Relaxed surfaces of Cu2BeSnSe4 (I-4)

Miller indices refer to the conventional cell with roughly a = 5.6 Å, c = 11.2 Å. A slab's termination, or an adsorbate's site, needn't be the most stable one. Unless it was free, the lattice is the bulk crystal's, which may come from another functional.

A (100) slab (8 Be, 16 Cu, 32 Se and 8 Sn atoms), relaxed in r2SCAN+rVV10:
64
Lattice="10.9661 0 0 0 11.138 0 0 0 25.4331" pbc="T T F"
Se 6.666 4.54 7.179
Se 1.999 10.407 7.158
Se 3.817 0.957 7.251
Sn 7.118 7.274 7.308
Se 4.421 6.992 7.355
Sn 8.352 2.632 7.969
Cu 3.016 8.626 8.278
Be 5.401 5.562 8.717
Be 5.035 0.39 8.933
Cu 3.139 2.36 8.922
Cu 0.522 10.713 8.896
Cu 10.834 5.71 9.629
Se 6.754 1.357 9.788
Se 1.384 7.36 9.812
Se 4.195 4.14 9.893
Se 9.708 9.679 9.889
Se 1.229 1.554 10.041
Se 6.765 6.845 9.978
Se 4.303 9.745 9.954
Se 9.56 3.92 10.056
Cu 8.277 -0.001 11.099
Cu 8.266 5.538 11.247
Be 10.947 8.517 11.228
Cu 5.499 2.718 11.345
Sn 2.659 5.633 11.301
Be 10.891 2.78 11.401
Cu 5.587 8.324 11.36
Sn 2.734 0 11.476
Se 9.783 6.961 12.469
Se 9.677 1.318 12.577
Se 6.755 9.96 12.624
Se 6.719 4.315 12.675
Se 1.236 4.039 12.758
Se 1.272 9.532 12.809
Se 4.194 7.035 12.856
Se 4.3 1.392 12.964
Be 5.408 5.574 14.032
Sn 8.217 8.354 13.957
Cu 0.104 0.03 14.073
Sn 8.142 2.72 14.132
Cu 0.016 5.636 14.088
Cu 2.783 2.816 14.186
Be 5.464 10.974 14.205
Cu 2.794 8.354 14.334
Se 4.077 4.433 15.377
Se 6.712 6.8 15.392
Se 1.282 1.509 15.455
Se 9.678 4.213 15.54
Se 9.786 9.746 15.479
Se 4.225 9.813 15.544
Se 6.867 0.994 15.621
Se 1.271 6.996 15.645
Cu 5.35 2.644 15.804
Cu 8.622 5.993 16.511
Be 10.518 7.964 16.5
Cu 6.005 8.778 16.537
Be 10.884 2.791 16.716
Cu 8.499 10.866 17.155
Sn 2.869 5.721 17.464
Sn 1.635 1.079 18.125
Se 9.904 1.361 18.078
Se 9.3 7.396 18.182
Se 1.183 3.814 18.254
Se 7.482 9.084 18.275

A (102) slab (6 Be, 12 Cu, 24 Se and 6 Sn atoms), relaxed in r2SCAN+rVV10 with the first 16 atoms held:
48
Lattice="5.569 0 0 0 15.6304 0 0 0 24.3465" pbc="T T F"
Se 1.246 1.744 11.047
Cu 0 3.786 11.148
Cu 0 7.694 11.148
Se 1.539 9.548 11.058
Sn 0 11.601 11.148
Se 1.4 13.753 11.14
Be 0 15.509 11.148
Se 1.385 5.729 11.346
Se 4.03 7.575 13.001
Se 4.323 15.379 13.011
Sn 2.785 1.802 13.101
Se 4.184 3.954 13.094
Be 2.785 5.709 13.101
Cu 2.785 9.617 13.101
Cu 2.785 13.525 13.101
Se 4.169 11.56 13.299
Sn 5.344 15.577 6.989
Se 1.547 13.639 7.05
Se 1.427 2.032 7.166
Se 1.267 5.635 7.152
Se 1.531 9.719 7.308
Be 0.364 3.756 7.798
Cu 0.462 7.754 7.777
Cu 0.45 11.733 7.754
Cu 2.743 1.725 9.134
Be 2.713 9.703 9.099
Se 4.037 11.588 9.06
Cu 2.692 13.634 9.112
Se 4.246 3.642 9.157
Sn 2.809 5.797 9.183
Se 4.195 7.955 9.192
Se 4.197 15.485 9.396
Se 1.319 13.429 14.944
Se 1.508 5.546 14.967
Se 1.377 9.824 15.033
Sn 5.54 7.654 15.117
Be 5.557 11.665 15.083
Cu 5.539 15.363 15.106
Se 1.342 1.753 15.235
Cu 5.469 3.742 15.187
Be 3.148 1.736 16.516
Cu 3.293 5.568 16.518
Cu 3.228 9.674 16.461
Se 4.459 11.583 16.974
Se 4.198 15.583 17.05
Se 4.118 3.512 17.107
Se 4.119 7.626 17.205
Sn 2.611 13.472 17.293

A (110) slab (3 Be, 6 Cu, 12 Se and 3 Sn atoms), relaxed in r2SCAN+rVV10 with the first 8 atoms held:
24
Lattice="6.7506 0 0 -2.1564 6.3969 0 0 0 24.3318" pbc="T T F"
Se 5.682 0.633 11.078
Cu 3.375 0 11.176
Sn -1.078 3.198 11.176
Se 1.356 4.008 11.274
Se 2.211 0.957 13.036
Cu 0 0 13.145
Be 2.297 3.198 13.145
Se 4.393 3.996 13.254
Se 1.397 3.772 7.041
Sn 1.209 6.36 7.085
Se 5.883 0.719 7.291
Cu -0.633 2.999 7.816
Se 4.483 4.123 9.091
Be 0.001 0.01 9.181
Cu 2.212 3.144 9.17
Se 2.126 0.74 9.298
Se 1.152 3.835 14.966
Sn 3.406 0.002 15.129
Se 5.795 0.916 15.162
Cu 5.523 3.373 15.325
Be -1.923 6.104 16.545
Cu 2.654 2.96 16.574
Se 2.102 0.722 17.183
Se 4.498 4.172 17.28

A (100) slab (12 Be, 24 Cu, 48 Se and 12 Sn atoms), relaxed in r2SCAN+rVV10 with the first 40 atoms held:
96
Lattice="10.9661 0 0 0 11.138 0 0 0 31.0021" pbc="T T F"
Se 9.729 1.385 12.57
Se 9.729 6.954 12.57
Se 1.237 4.03 12.724
Se 6.72 4.323 12.709
Se 1.237 9.599 12.724
Se 6.72 9.892 12.709
Se 4.246 1.4 12.863
Se 4.246 6.969 12.863
Cu 0 0 14.109
Be 5.483 0 14.109
Cu 2.742 2.785 14.109
Sn 8.225 2.785 14.109
Cu 0 5.569 14.109
Be 5.483 5.569 14.109
Cu 2.742 8.354 14.109
Sn 8.225 8.354 14.109
Se 4.246 4.169 15.355
Se 4.246 9.738 15.355
Se 6.72 1.246 15.509
Se 1.237 1.539 15.494
Se 6.72 6.815 15.509
Se 1.237 7.108 15.494
Se 9.729 4.184 15.647
Se 9.729 9.753 15.647
Sn 2.742 0 16.893
Cu 8.225 0 16.893
Be 0 2.785 16.893
Cu 5.483 2.785 16.893
Sn 2.742 5.569 16.893
Cu 8.225 5.569 16.893
Be 0 8.354 16.893
Cu 5.483 8.354 16.893
Se 9.729 1.385 18.139
Se 9.729 6.954 18.139
Se 1.237 4.03 18.293
Se 6.72 4.323 18.278
Se 1.237 9.599 18.293
Se 6.72 9.892 18.278
Se 4.246 1.4 18.432
Se 4.246 6.969 18.432
Se 3.814 0.902 7.248
Se 6.67 4.494 7.159
Se 1.984 10.353 7.195
Se 4.415 6.947 7.324
Sn 7.115 7.233 7.26
Sn 8.371 2.608 7.969
Cu 3.036 8.575 8.28
Be 5.417 5.533 8.692
Be 5.056 0.362 8.926
Cu 3.148 2.344 8.888
Cu 0.47 10.688 8.907
Cu 10.829 5.711 9.62
Se 6.775 1.321 9.796
Se 1.383 7.346 9.849
Se 1.18 1.587 9.949
Se 4.214 4.113 9.87
Se 6.769 6.84 9.933
Se 9.653 9.643 9.902
Se 4.327 9.71 9.943
Se 9.521 3.952 10.053
Be 10.891 8.491 11.247
Cu 8.271 11.116 11.187
Sn 2.702 0.015 11.35
Cu 5.549 2.734 11.326
Be 10.902 2.824 11.346
Sn 2.697 5.612 11.291
Cu 8.249 5.576 11.272
Cu 5.601 8.294 11.353
Cu 0.118 5.628 19.649
Cu 0.066 0.051 19.676
Sn 8.185 2.769 19.652
Cu 2.766 8.347 19.73
Sn 8.18 8.311 19.711
Be 5.419 11.099 19.656
Cu 2.788 2.806 19.816
Be 5.408 5.431 19.755
Se 4.038 9.971 20.949
Se 6.663 1.197 21.053
Se 9.81 4.213 21.059
Se 4.17 4.279 21.1
Se 1.286 7.083 21.069
Se 9.698 9.809 21.132
Se 1.292 1.463 21.206
Se 6.866 6.577 21.153
Cu 5.346 8.212 21.382
Cu 8.631 0.44 22.114
Be 10.539 2.422 22.076
Cu 5.953 3.235 22.095
Be 10.901 8.389 22.311
Cu 8.519 5.348 22.722
Sn 2.888 0.177 23.033
Sn 1.632 6.689 23.742
Se 9.898 6.975 23.678
Se 9.297 1.882 23.754
Se 7.467 3.57 23.807
Se 1.186 9.428 23.844
